MoIr4Rh2Ga (P4/mmm)

MoIr4Rh2Ga was derived from MoRh6Ga (P4/mmm; itself a constructed crystal) by replacing 66.7% of the Rh by Ir in an ordered pattern.

Method
r2SCAN: meta-GGA DFT (our DFT code), gave the structure
HSE06: hybrid DFT (our DFT code), relaxed for itself
PBEsol: plane-wave DFT (our DFT code), relaxed for itself
PET-MAD-S 1.6: machine-learned potential, relaxed for itself

Computing times, on virtual CPUs of a shared AMD EPYC server
Method | k-points | One run
r2SCAN (our DFT code) | 7×7×9 | 49 s on 1 CPU
r2SCAN (VASP) | 7×7×9 | not given
PBEsol (our DFT code) | 7×7×9 | 31 s on 1 CPU
r2SCAN+D3(BJ) (our DFT code) | 7×7×9 | 92 s on 2 CPUs
OFR2 (VASP) | 7×7×9 | not given
HSE06 (our DFT code) | 6×6×7 | 42 s on 6 CPUs
PET-MAD-S 1.6 | n/a | 1.4 s on 1 CPU
One run is the wall time to compute the 8-atom cell from scratch, at fixed geometry with those k-points, plus any analysis of its bands, orbitals and charges, which differs between methods.

HSE06 tends to make a metal's bands too wide and its moments too large, so a GGA is often nearer to measurement. The density of states is a broadened average over interpolated bands, and can be 20% or more from the value at the Fermi level itself.

Structure
The crystal is tetragonal (P4/mmm). Its primitive cell in extended XYZ format, in Å:
8
Lattice="5.4399 0 0 0 0 -5.4399 0 3.8241 0" pbc="T T T"
Ga 2.72 0 -2.72
Mo 0 0 0
Rh 0 0 -2.72
Rh 2.72 0 0
Ir 1.345 1.912 -1.345
Ir 4.095 1.912 -4.095
Ir 4.095 1.912 -1.345
Ir 1.345 1.912 -4.095

Properties
Property | r2SCAN | HSE06 | PBEsol | PET-MAD-S 1.6
Formation energy (eV/atom) | −0.317 | −0.405 | −0.304 | −0.319
Volume per atom (Å³) | 14.15 | 13.95 | 13.97 | 14.14
Bulk modulus (GPa) | 308 | 322 | 316 | 272
Density of states within 0.4 eV of E_F (states/eV per atom) | 0.60 | 0.40 | 0.65 | n/a
Shear modulus (GPa) | 170 | 186 | 172 | 149
Debye temperature from elasticity (K) | 437 | 455 | 439 | 409

It has no band gap in r2SCAN, and the states at the Fermi level are mainly Ir d and Rh d. It has none in HSE06 either.

Stability
At 0 K, PBEsol finds no imaginary vibration at the zone centre. Its r2SCAN energy of mixing from MoRh6Ga and MoIr6Ga in the P4/mmm structure is −12 meV/atom.